Relaxed structures: R-3 Y6WO12(01-12) on P21/m ZrSe3(001)

1 cell of Y6WO12(01-12) on 3 of ZrSe3(001), with [01-1-1] along [1-10]; the film is strained by +2.9% and −4.9% in the plane and +0.9% along its normal. The learned potential PET-MAD placed the film on the substrate, for up to three pairs of terminations. DFT then relaxed up to 6 Å on each side of the interface, with the rest of the substrate held and the rest of the film rigid, and the same atoms of each slab alone.

The interface (60 O, 54 Se, 5 W, 30 Y and 18 Zr atoms), relaxed in r2SCAN+rVV10:
167
Lattice="3.761 5.4177 0 -7.522 5.4177 0 0 0 61.44" pbc="T T F"
Se -2.828 2.155 6.711
Se 0.933 2.155 6.711
Se -6.58 5.232 6.686
Se -2.819 5.232 6.686
Se 0.942 5.232 6.686
Se -2.828 7.573 6.711
Zr -0.943 0.978 8.332
Zr -4.704 6.396 8.332
Zr -0.943 6.396 8.332
Se -4.701 3.69 9.319
Se -0.94 3.69 9.319
Se -4.701 9.107 9.319
Se -6.583 6.395 10.314
Se -2.822 6.395 10.314
Se 0.939 6.395 10.314
Zr -2.821 3.688 11.3
Zr 0.94 3.688 11.3
Zr -2.821 9.106 11.3
Se -0.94 2.49 12.905
Se -4.701 7.908 12.905
Se -0.94 7.907 12.905
Se -4.701 4.844 12.962
Se -0.94 4.844 12.962
Se 2.821 4.844 12.962
Se -6.582 6.474 16.142
Se -2.821 6.474 16.142
Se 0.94 6.474 16.142
Se -2.821 3.41 16.199
Se 0.94 3.41 16.199
Se -2.821 8.828 16.199
Zr -0.94 2.211 17.803
Zr -4.701 7.629 17.803
Zr -0.94 7.629 17.803
Se -4.701 4.924 18.776
Se -0.94 4.924 18.776
Se 2.821 4.924 18.776
Se -2.821 2.209 19.792
Se 0.94 2.209 19.792
Se -2.821 7.627 19.792
Zr -6.582 4.922 20.764
Zr -2.821 4.922 20.764
Zr 0.94 4.922 20.764
Se -4.701 3.724 22.369
Se -0.94 3.724 22.369
Se -4.701 6.078 22.426
Se -0.94 6.078 22.426
Se 2.821 6.078 22.426
Se -4.701 9.141 22.369
Se -2.821 2.29 25.605
Se 0.94 2.29 25.605
Se -2.821 7.708 25.605
Se -2.821 4.644 25.663
Se 0.94 4.644 25.663
Se -2.821 10.062 25.663
Zr -4.701 3.445 27.267
Zr -0.94 3.445 27.267
Zr -4.701 8.863 27.267
Se -0.946 0.741 28.24
Se -0.943 6.154 28.233
Se -4.71 6.157 28.257
Se -2.816 3.461 29.258
Se 0.933 3.46 29.261
Se -2.824 8.877 29.254
Zr -6.61 6.177 30.234
Zr -2.803 6.162 30.226
Zr 0.936 6.178 30.231
Se -0.929 7.443 31.69
Se -0.935 1.995 31.802
Se -4.71 7.406 31.781
Se 2.777 5.051 31.918
Se -4.7 5.024 31.983
Se -0.963 5.087 32.009
Y -3.029 8.979 34.074
O -1.636 7.485 34.457
O -0.011 1.801 34.768
O -2.461 3.186 35.047
O -4.719 8.575 35.108
Y -1.776 5.465 35.344
O -6.166 4.55 35.819
Y -5.564 6.761 35.93
W -1.177 2.261 36.098
O -3.686 5.456 36.25
O 1.776 5.937 36.171
Y -4.309 3.292 36.424
O -0.525 4.035 36.544
O -1.464 6.803 37.086
Y -4.317 9.822 37.081
O 0.193 1.526 37.337
O -2.496 2.465 37.652
O -4.609 7.644 37.702
Y 0.242 5.756 38.03
Y -3.193 6.185 38.42
O -4.349 4.058 38.729
O 1.698 4.326 38.685
O -3.159 10.259 39.123
Y 1.287 2.214 39.247
O -1.535 5.103 39.313
Y -2.328 3.139 39.926
O 0.731 6.467 40.085
O -2.448 7.773 40.101
W -5.532 4.199 40.244
O -0.511 1.93 40.403
O -4.853 6.041 40.384
Y 2.549 5.257 40.565
O 1.729 3.316 41.211
Y -1.072 6.197 41.241
O -4.146 3.533 41.368
O -2.971 9.768 41.737
O -1.433 4.076 41.823
Y -4.115 7.638 42.092
Y 0.009 2.651 42.502
O -2.672 6.215 42.774
O 2.625 5.935 42.857
O 0.039 6.757 43.23
Y -3.034 4.096 43.353
O -5.836 6.973 43.385
Y -6.655 5.032 44.032
O 0.746 4.248 44.207
O -3.596 8.359 44.191
W 1.423 6.092 44.35
O -1.659 2.517 44.49
O -4.838 3.823 44.509
Y -1.779 7.149 44.671
O -2.598 5.209 45.316
Y -5.4 8.09 45.347
O 2.809 5.425 45.474
O 0.223 6.243 45.842
O -5.76 5.969 45.929
Y -0.921 4.113 46.198
Y -4.319 4.544 46.608
O 0.523 2.691 46.88
O -1.702 7.828 46.963
O -4.288 8.65 47.336
Y 0.161 0.572 47.459
O -2.642 3.448 47.491
Y 0.3 6.925 48.138
O -0.402 4.835 48.297
O -3.581 6.141 48.313
W -2.904 7.984 48.456
O -5.987 4.409 48.596
O 2.117 5.715 48.614
Y 1.416 3.624 48.777
O 0.624 1.644 49.405
Y -2.189 4.548 49.47
O -1.538 7.378 49.603
O -4.127 8.104 49.948
O -2.619 2.444 50.025
Y -5.261 5.954 50.283
Y -1.162 1.027 50.696
O 1.558 4.336 50.995
O -3.803 4.548 51.026
O -1.103 5.313 51.373
O -6.989 5.375 51.721
Y -0.339 7.804 51.667
Y -4.182 8.842 52.098
O -0.4 2.799 52.18
O -4.737 6.724 52.396
O 1.093 6.286 52.518
W 0.273 4.548 52.603
Y -2.849 5.481 52.789
O -2.299 7.767 52.951
Y 0.916 1.357 53.402
O 1.626 3.614 53.584
O -3.645 3.659 53.647
O -0.859 5.031 53.934
O -6.369 5.107 54.739
Y -1.59 8.773 54.677

The strained slab of R-3 Y6WO12(01-12) alone (60 O, 5 W and 30 Y atoms), relaxed in r2SCAN+rVV10:
95
Lattice="3.761 5.4177 0 -7.522 5.4177 0 0 0 34.56" pbc="T T F"
O -2.156 7.055 6.873
Y -3.111 8.836 6.958
O -0.054 1.774 7.707
O -4.804 8.549 8.003
O -2.555 3.159 8.051
Y -1.853 5.424 8.228
O -6.144 4.428 8.67
Y -5.594 6.723 8.854
W -1.198 2.234 9.038
O 1.749 5.912 9.111
O -3.714 5.474 9.251
O -0.535 3.988 9.468
Y -4.262 3.358 9.555
O -1.459 6.825 9.906
Y -4.343 9.816 9.977
O 0.182 1.458 10.265
O -2.483 2.442 10.642
O -4.642 7.654 10.614
Y 0.233 5.752 10.945
Y -3.186 6.244 11.352
O 1.696 4.34 11.612
O -4.314 4.089 11.695
O -3.153 10.235 12.037
Y 1.268 2.235 12.175
O -1.548 5.135 12.229
Y -2.34 3.157 12.865
O 0.718 6.485 13.024
O -2.461 7.791 13.039
W -5.545 4.217 13.183
O -0.524 1.948 13.341
O -4.866 6.059 13.322
Y 2.536 5.274 13.504
O 1.716 3.334 14.149
Y -1.085 6.215 14.179
O -4.159 3.55 14.306
O -2.984 9.786 14.675
O -1.446 4.094 14.761
Y -4.128 7.656 15.03
Y -0.004 2.669 15.441
O -2.685 6.233 15.712
O 2.612 5.953 15.796
O 0.026 6.775 16.168
Y -3.047 4.114 16.291
O -5.849 6.991 16.324
Y -6.668 5.05 16.97
O 0.733 4.266 17.145
O -3.609 8.377 17.129
W 1.41 6.109 17.288
O -1.672 2.534 17.428
O -4.851 3.841 17.447
Y -1.792 7.167 17.609
O -2.611 5.226 18.255
Y -5.413 8.108 18.285
O 2.796 5.443 18.412
O 0.21 6.261 18.781
O -5.773 5.987 18.867
Y -0.933 4.131 19.136
Y -4.332 4.562 19.547
O 0.51 2.708 19.818
O -1.715 7.846 19.901
O -4.301 8.668 20.274
Y 0.148 0.589 20.397
O -2.655 3.466 20.429
Y 0.288 6.943 21.076
O -0.415 4.852 21.235
O -3.594 6.159 21.251
W -2.917 8.002 21.394
O -5.999 4.427 21.534
O 2.104 5.733 21.553
Y 1.403 3.642 21.715
O 0.612 1.662 22.343
Y -2.202 4.566 22.409
O -1.551 7.396 22.541
O -4.139 8.122 22.886
O -2.632 2.462 22.963
Y -5.274 5.972 23.222
Y -1.175 1.045 23.634
O 1.545 4.354 23.934
O -3.816 4.566 23.965
O -1.116 5.331 24.311
Y -0.352 7.822 24.605
O -7.002 5.393 24.66
Y -4.195 8.86 25.036
O -0.413 2.817 25.118
O -4.75 6.742 25.334
W 0.261 4.566 25.542
O 1.08 6.304 25.456
Y -2.862 5.499 25.727
O -2.311 7.785 25.889
Y 0.903 1.375 26.34
O 1.613 3.632 26.523
O -3.658 3.677 26.586
O -0.872 5.049 26.872
Y -1.603 8.791 27.616
O -6.382 5.125 27.677

The interface (60 O, 54 Se, 5 W, 30 Y and 18 Zr atoms), relaxed in r2SCAN+rVV10:
167
Lattice="3.761 5.4177 0 -7.522 5.4177 0 0 0 64" pbc="T T F"
Se -2.828 2.155 7.778
Se 0.933 2.155 7.778
Se -6.58 5.232 7.754
Se -2.819 5.232 7.754
Se 0.942 5.232 7.754
Se -2.828 7.573 7.778
Zr -0.943 0.978 9.399
Zr -4.704 6.396 9.399
Zr -0.943 6.396 9.399
Se -4.701 3.69 10.386
Se -0.94 3.69 10.386
Se -4.701 9.107 10.386
Se -6.583 6.395 11.381
Se -2.822 6.395 11.381
Se 0.939 6.395 11.381
Zr -2.821 3.688 12.367
Zr 0.94 3.688 12.367
Zr -2.821 9.106 12.367
Se -0.94 2.49 13.972
Se -4.701 4.844 14.029
Se -0.94 4.844 14.029
Se 2.821 4.844 14.029
Se -4.701 7.908 13.972
Se -0.94 7.907 13.972
Se -6.582 6.474 17.209
Se -2.821 6.474 17.209
Se 0.94 6.474 17.209
Se -2.821 3.41 17.266
Se 0.94 3.41 17.266
Se -2.821 8.828 17.266
Zr -0.94 2.211 18.87
Zr -4.701 7.629 18.87
Zr -0.94 7.629 18.87
Se -4.701 4.924 19.843
Se -0.94 4.924 19.843
Se 2.821 4.924 19.843
Se -2.821 2.209 20.859
Se 0.94 2.209 20.859
Se -2.821 7.627 20.859
Zr -6.582 4.922 21.831
Zr -2.821 4.922 21.831
Zr 0.94 4.922 21.831
Se -4.701 3.724 23.436
Se -0.94 3.724 23.436
Se -4.701 9.141 23.436
Se -4.701 6.078 23.493
Se -0.94 6.078 23.493
Se 2.821 6.078 23.493
Se -2.821 2.29 26.673
Se 0.94 2.29 26.673
Se -2.821 4.644 26.73
Se 0.94 4.644 26.73
Se -2.821 7.708 26.673
Se -2.821 10.062 26.73
Zr -4.701 3.445 28.334
Zr -0.94 3.445 28.334
Zr -4.701 8.863 28.334
Se -0.954 0.736 29.301
Se -4.71 6.154 29.301
Se -0.925 6.157 29.295
Se -2.819 3.442 30.32
Se 0.932 3.444 30.321
Se -2.819 8.864 30.313
Zr -6.615 6.146 31.28
Zr -2.798 6.156 31.258
Zr 0.939 6.151 31.31
Se -4.694 7.346 32.844
Se -0.92 1.901 32.938
Se -4.69 4.992 32.918
Se -0.969 4.989 32.909
Se 2.796 4.98 32.919
Se -0.953 7.335 32.931
O 0.733 3.753 34.989
Y -5.362 7.835 35.744
O -6.331 5.704 35.955
O -1.385 1.347 36.399
Y -0.699 3.617 36.473
O -3.68 6.74 36.451
Y -4.392 4.827 37.172
O -4.481 9.46 37.193
W -0.049 0.4 37.344
O -1.18 8.09 37.293
O 0.735 2.312 37.583
O -2.539 3.688 37.579
Y 0.585 7.019 37.827
O -0.251 5.01 38.172
Y -3.044 7.84 38.266
O -6.196 5.211 38.541
O 2.545 6.01 38.904
O -3.458 5.764 38.982
Y 1.43 3.93 39.234
Y -1.978 4.391 39.644
O -4.63 7.946 39.893
O -3.081 2.232 40.012
O -1.936 8.451 40.363
O -0.303 3.288 40.504
Y -5.045 5.836 40.493
Y -1.131 1.333 41.168
O 1.928 4.66 41.327
O -1.251 5.967 41.343
W -0.574 7.81 41.486
O -3.657 4.235 41.626
O -6.836 5.541 41.645
Y -3.776 8.868 41.807
Y 0.124 4.391 42.483
O -4.596 6.927 42.453
O 0.812 7.144 42.61
O -1.774 7.961 42.979
O -0.236 2.269 43.065
Y -2.918 5.832 43.334
Y -6.316 6.262 43.745
O -1.475 4.409 44.016
O -3.7 9.546 44.099
O 1.236 4.95 44.472
Y -1.837 2.29 44.595
O -4.639 5.166 44.627
Y -1.697 8.643 45.274
O -2.4 6.553 45.433
O -5.579 7.859 45.449
W 2.62 4.285 45.592
O -0.462 0.71 45.732
O 0.12 7.434 45.751
Y -0.582 5.343 45.913
O -1.401 3.402 46.559
Y -4.203 6.283 46.589
O -3.516 9.036 46.716
O 1.42 4.436 47.084
O -4.563 4.162 47.171
Y 0.276 2.307 47.44
Y -3.122 2.737 47.85
O -5.802 6.301 48.122
O -0.506 6.021 48.205
O -3.091 6.843 48.578
O -1.445 1.641 48.733
Y -2.404 9.6 48.701
Y 1.497 5.118 49.38
O 0.795 3.028 49.539
O -2.384 4.334 49.555
W -1.707 6.178 49.698
O -1.029 8.02 49.838
O -4.208 9.326 49.856
Y -4.909 7.236 50.019
Y -0.996 2.732 50.689
O -5.738 5.278 50.68
O -0.349 5.546 50.827
O -2.966 6.327 51.171
O 2.349 6.041 51.292
Y -4.072 4.171 51.547
Y -3.711 10.059 51.951
O -2.579 2.809 52.206
O -4.828 7.988 52.275
O 0.174 3.368 52.636
Y 0.777 6.158 52.942
O -2.039 8.981 53.027
Y -2.869 6.968 53.345
O -3.504 4.877 53.619
O -6.793 6.267 53.622
W 1.541 2.777 53.844
O -1.096 5.91 53.89
Y -1.634 3.746 53.998
O 2.221 4.543 54.008
Y -5.349 4.974 54.722
O -2.342 1.843 54.773
O -4.653 7.227 54.765
O 0.286 2.897 55.223
Y -0.631 0.755 55.455
O -6.709 4.929 56.276

The strained slab of R-3 Y6WO12(01-12) alone (60 O, 5 W and 30 Y atoms), relaxed in r2SCAN+rVV10:
95
Lattice="3.761 5.4177 0 -7.522 5.4177 0 0 0 34.56" pbc="T T F"
O 0.662 3.634 6.609
Y -5.412 7.801 7.402
O -6.342 5.668 7.642
O -1.397 1.333 8.099
Y -0.708 3.603 8.141
O -3.706 6.72 8.118
Y -4.409 4.815 8.875
O -4.508 9.446 8.86
W -0.067 0.378 9.026
O -1.194 8.077 8.989
O 0.741 2.302 9.245
O -2.551 3.679 9.265
Y 0.575 7.013 9.526
O -0.255 4.999 9.852
Y -3.068 7.825 9.934
O -6.217 5.198 10.234
O 2.538 5.993 10.594
O -3.47 5.756 10.669
Y 1.419 3.917 10.917
Y -1.982 4.386 11.324
O -4.639 7.937 11.579
O -3.085 2.226 11.702
O -1.946 8.438 12.047
O -0.312 3.279 12.188
Y -5.055 5.829 12.182
Y -1.141 1.325 12.855
O 1.917 4.652 13.014
O -1.262 5.959 13.03
W -0.585 7.802 13.173
O -3.667 4.227 13.312
O -6.847 5.533 13.331
Y -3.787 8.86 13.494
O -4.607 6.919 14.139
Y 0.114 4.383 14.169
O 0.801 7.136 14.296
O -1.785 7.953 14.665
O -0.247 2.261 14.752
Y -2.929 5.824 15.02
Y -6.327 6.254 15.431
O -1.486 4.401 15.703
O -3.711 9.538 15.786
O 1.225 4.942 16.158
Y -1.848 2.282 16.282
O -4.65 5.158 16.314
Y -1.708 8.635 16.961
O -2.411 6.545 17.12
O -5.59 7.851 17.136
W 2.609 4.277 17.279
O -0.473 0.702 17.418
O 0.109 7.426 17.437
Y -0.593 5.335 17.6
O -1.412 3.394 18.245
Y -4.214 6.275 18.275
O -3.527 9.028 18.402
O 1.409 4.428 18.771
O -4.574 4.154 18.857
Y 0.265 2.299 19.126
Y -3.133 2.729 19.537
O -5.813 6.293 19.808
O -0.516 6.013 19.892
O -3.102 6.835 20.264
O -1.456 1.633 20.42
Y -2.414 9.592 20.387
Y 1.486 5.11 21.066
O 0.784 3.02 21.226
O -2.395 4.326 21.241
W -1.718 6.17 21.384
O -1.04 8.012 21.524
O -4.219 9.319 21.543
Y -4.92 7.228 21.705
Y -1.007 2.724 22.376
O -5.749 5.27 22.367
O -0.36 5.538 22.513
O -2.977 6.319 22.858
O 2.338 6.033 22.979
Y -4.083 4.163 23.233
Y -3.722 10.051 23.638
O -2.59 2.801 23.893
O -4.839 7.98 23.962
O 0.163 3.36 24.323
Y 0.766 6.149 24.629
O -2.05 8.973 24.714
Y -2.88 6.96 25.032
O -3.515 4.869 25.306
O -6.803 6.259 25.308
W 1.53 2.769 25.531
O -1.106 5.902 25.576
Y -1.645 3.738 25.684
O 2.21 4.535 25.694
Y -5.36 4.966 26.409
O -2.353 1.835 26.459
O -4.663 7.219 26.452
O 0.275 2.889 26.91
Y -0.642 0.747 27.142
O -6.72 4.921 27.962
